Relaxed structures: Im-3m Ta(100) on Fm-3m Au(100)

4 cells of Ta(100) on 5 of Au(100), with [010] along [01-3]; the film is strained by −1.3% and −1.3% in the plane and +2.0% along its normal. The learned potential PET-MAD placed the film on the substrate, for up to three pairs of terminations. DFT then relaxed up to 6 Å on each side of the interface, with the rest of the substrate held and the rest of the film rigid, and the same atoms of each slab alone.

The interface (Au30Ta28), relaxed in r2SCAN+rVV10:
58
Lattice="2.9074 5.8147 0 -5.8147 2.9074 0 0 0 35.84" pbc="T T F"
Au -1.451 1.448 6.755
Au -4.358 4.355 6.755
Au -1.451 4.355 6.755
Au 1.456 4.355 6.755
Au -1.451 7.262 6.755
Au -2.906 2.9 8.792
Au 0.001 2.9 8.792
Au -2.906 5.807 8.792
Au 0.001 5.807 8.792
Au -2.906 8.715 8.792
Au -1.447 1.457 10.86
Au -4.354 4.364 10.86
Au -1.447 4.364 10.86
Au 1.46 4.364 10.86
Au -1.447 7.271 10.86
Au -0.015 2.861 12.845
Au -2.956 2.948 12.882
Au 0.051 5.803 12.863
Au -2.869 5.868 12.9
Au -2.906 8.708 13.071
Au -1.521 1.786 14.919
Au 1.069 4.249 14.942
Au -4.083 4.476 14.946
Au -1.293 6.937 14.972
Au -1.508 4.35 15.951
Au 2.879 5.773 16.238
Au -0.809 2.2 17.639
Au -3.623 3.643 17.646
Au 0.636 5.016 17.644
Au -2.182 6.46 17.652
Ta 2.865 5.785 19.188
Ta 1.41 2.875 19.262
Ta -1.494 4.328 19.276
Ta -0.04 7.237 19.262
Ta -0.763 2.144 20.873
Ta -3.68 3.596 20.871
Ta 0.69 5.061 20.872
Ta -2.228 6.514 20.871
Ta 1.412 2.875 22.525
Ta -1.496 4.329 22.523
Ta 2.865 5.782 22.528
Ta -0.042 7.236 22.525
Ta -0.769 2.147 24.209
Ta -3.677 3.601 24.209
Ta 0.684 5.055 24.209
Ta -2.223 6.508 24.209
Ta 1.409 2.873 25.914
Ta -1.498 4.327 25.914
Ta 2.863 5.78 25.914
Ta -0.045 7.234 25.914
Ta -0.774 2.146 27.598
Ta -3.681 3.599 27.598
Ta 0.68 5.053 27.598
Ta -2.228 6.507 27.598
Ta 1.405 2.873 29.079
Ta -1.502 4.327 29.079
Ta 2.859 5.781 29.079
Ta -0.048 7.234 29.079

The strained slab of Im-3m Ta(100) alone (Ta28), relaxed in r2SCAN+rVV10:
28
Lattice="2.9074 5.8147 0 -5.8147 2.9074 0 0 0 23.04" pbc="T T F"
Ta 1.411 2.874 6.648
Ta -1.496 4.328 6.648
Ta 2.864 5.782 6.648
Ta -0.043 7.235 6.648
Ta -0.769 2.147 8.148
Ta -3.676 3.601 8.148
Ta 0.685 5.054 8.148
Ta -2.223 6.508 8.148
Ta 1.412 2.874 9.815
Ta -1.495 4.327 9.815
Ta 2.866 5.781 9.815
Ta -0.042 7.235 9.815
Ta -0.768 2.147 11.517
Ta -3.675 3.601 11.517
Ta 0.686 5.054 11.517
Ta -2.222 6.508 11.517
Ta 1.41 2.873 13.221
Ta -1.497 4.326 13.221
Ta 2.864 5.78 13.221
Ta -0.043 7.234 13.221
Ta -0.773 2.145 14.906
Ta -3.68 3.599 14.906
Ta 0.681 5.053 14.906
Ta -2.226 6.506 14.906
Ta 1.406 2.873 16.387
Ta -1.501 4.327 16.387
Ta 2.86 5.78 16.387
Ta -0.047 7.234 16.387
